Relaxed point defects in NiCo3Si4 (R3)

Each is one defect in a periodic cell, named by the atoms that it adds and removes. Nearby atoms may have rearranged, and its site needn't be the most stable one. Unless it was free, the lattice is the bulk crystal's, which may come from another functional.

One Ni vacancy (Co27Ni8Si36), relaxed in r2SCAN:
71
Lattice="3.1058 -5.3794 7.6403 -6.2116 0 7.6403 -3.1058 -5.3794 -7.6403" pbc="T T T"
Co -2.188 -6.661 -2.937
Co -4.671 -5.527 -2.937
Co -2.447 -3.944 -2.937
Si -1.541 -8.752 -2.141
Si -6.805 -5.042 -2.141
Si -0.961 -2.338 -2.141
Si -3.102 -5.378 -1.216
Co -2.438 -7.529 -0.38
Co -5.297 -4.877 -0.38
Co -1.571 -3.727 -0.379
Si -0.589 -8.718 0.408
Si -4.662 -6.958 0.404
Si -7.252 -5.884 0.408
Si -0.953 -5.938 0.404
Si -3.692 -3.236 0.404
Si -1.466 -1.531 0.408
Ni -3.102 -5.377 1.116
Si -3.091 -8.965 1.341
Si -6.215 -3.593 1.341
Si -0.001 -3.574 1.341
Co -5.296 -8.453 2.169
Co -1.573 -7.316 2.169
Co -5.546 -5.733 2.169
Co 0.658 -5.74 2.169
Co -2.188 -3.083 2.17
Co -4.669 -1.939 2.169
Si -0.958 -9.529 2.922
Si -7.769 -5.159 2.922
Si -0.579 -1.445 2.922
Si -3.7 -6.833 2.952
Si -1.543 -5.167 2.952
Si -4.064 -4.132 2.952
Ni -3.105 -8.967 3.673
Ni -6.209 -3.58 3.672
Ni 0.008 -3.585 3.672
Si -6.207 -7.17 3.887
Si 0.002 -7.17 3.887
Si -3.102 -1.793 3.887
Co -5.554 -9.326 4.733
Co -2.189 -6.663 4.715
Co -4.673 -5.525 4.715
Co 1.543 -5.526 4.733
Co -2.445 -3.943 4.716
Co -5.296 -1.28 4.733
Si -1.544 -8.759 5.495
Si -4.068 -7.718 5.501
Si -6.81 -5.036 5.495
Si -0.592 -5.043 5.501
Si -4.646 -3.371 5.501
Si -0.953 -2.337 5.495
Ni -6.211 -7.169 6.222
Ni 0.004 -7.174 6.222
Ni -3.099 -1.789 6.222
Si -3.102 -5.377 6.435
Co -4.679 -9.122 7.278
Co -2.454 -7.537 7.261
Co -5.296 -4.858 7.261
Co 0.928 -4.871 7.278
Co -1.556 -3.737 7.262
Co -5.556 -2.14 7.278
Si -4.659 -6.962 8.05
Si -0.952 -5.933 8.05
Si -3.696 -3.237 8.05
Ni -3.102 -5.377 8.765
Co -5.32 -8.477 9.798
Co 0.69 -5.748 9.798
Co -4.678 -1.907 9.798
Si -3.698 -6.824 10.602
Si -1.552 -5.17 10.602
Si -4.057 -4.139 10.602
Si -3.102 -5.377 14.187

One Co vacancy (Co26Ni9Si36), relaxed in r2SCAN:
71
Lattice="3.1058 -5.3794 7.6403 -6.2116 0 7.6403 -3.1058 -5.3794 -7.6403" pbc="T T T"
Ni -3.102 -5.386 -6.508
Co -2.19 -6.671 -2.914
Co -4.673 -5.539 -2.921
Co -2.449 -3.949 -2.92
Si -1.543 -8.755 -2.144
Si -6.8 -5.035 -2.143
Si -0.967 -2.332 -2.147
Si -3.099 -5.378 -1.201
Co -5.283 -4.871 -0.383
Co -1.567 -3.726 -0.385
Co -2.419 -7.537 -0.342
Si -0.591 -8.62 0.424
Si -4.64 -6.97 0.42
Si -7.167 -5.922 0.409
Si -3.702 -3.245 0.404
Si -1.549 -1.581 0.413
Si -0.966 -5.934 0.468
Ni -3.096 -5.406 1.136
Si -3.118 -8.963 1.318
Si -6.206 -3.584 1.339
Si -0.005 -3.579 1.336
Co -5.297 -8.457 2.164
Co 0.868 -8.451 2.181
Co 0.632 -5.751 2.164
Co -5.565 -5.734 2.175
Co -2.189 -3.091 2.166
Co -4.674 -1.937 2.166
Si -1.557 -5.281 2.913
Si -0.956 -9.525 2.962
Si -3.663 -6.792 2.951
Si -7.756 -5.174 2.963
Si -4.07 -4.129 2.956
Si -0.605 -1.462 2.957
Ni -3.087 -8.925 3.618
Ni -6.225 -3.581 3.668
Ni -0.011 -3.603 3.661
Si -6.196 -7.169 3.888
Si -0.04 -7.145 3.86
Si -3.099 -1.8 3.884
Co -5.542 -9.321 4.713
Co -2.179 -6.672 4.691
Co -4.681 -5.523 4.723
Co 1.541 -5.522 4.713
Co -2.449 -3.958 4.706
Co -5.295 -1.285 4.714
Si -1.545 -8.752 5.479
Si -4.065 -7.713 5.497
Si -6.815 -5.041 5.514
Si -0.595 -5.041 5.494
Si -4.652 -3.373 5.499
Si -0.962 -2.348 5.493
Ni -6.213 -7.171 6.221
Ni 0.003 -7.172 6.219
Ni -3.1 -1.792 6.224
Si -3.113 -5.379 6.435
Co -1.578 -3.737 7.243
Co -4.668 -9.115 7.266
Co -2.453 -7.526 7.254
Co -5.303 -4.864 7.26
Co 0.919 -4.871 7.256
Co -5.551 -2.148 7.258
Si -0.965 -5.919 8.043
Si -3.706 -3.247 8.049
Si -4.673 -6.966 8.053
Ni -3.12 -5.381 8.775
Co 0.649 -5.723 9.809
Co -4.679 -1.944 9.814
Si -3.713 -6.834 10.596
Si -1.547 -5.17 10.6
Si -4.067 -4.126 10.599
Si -3.099 -5.373 14.078
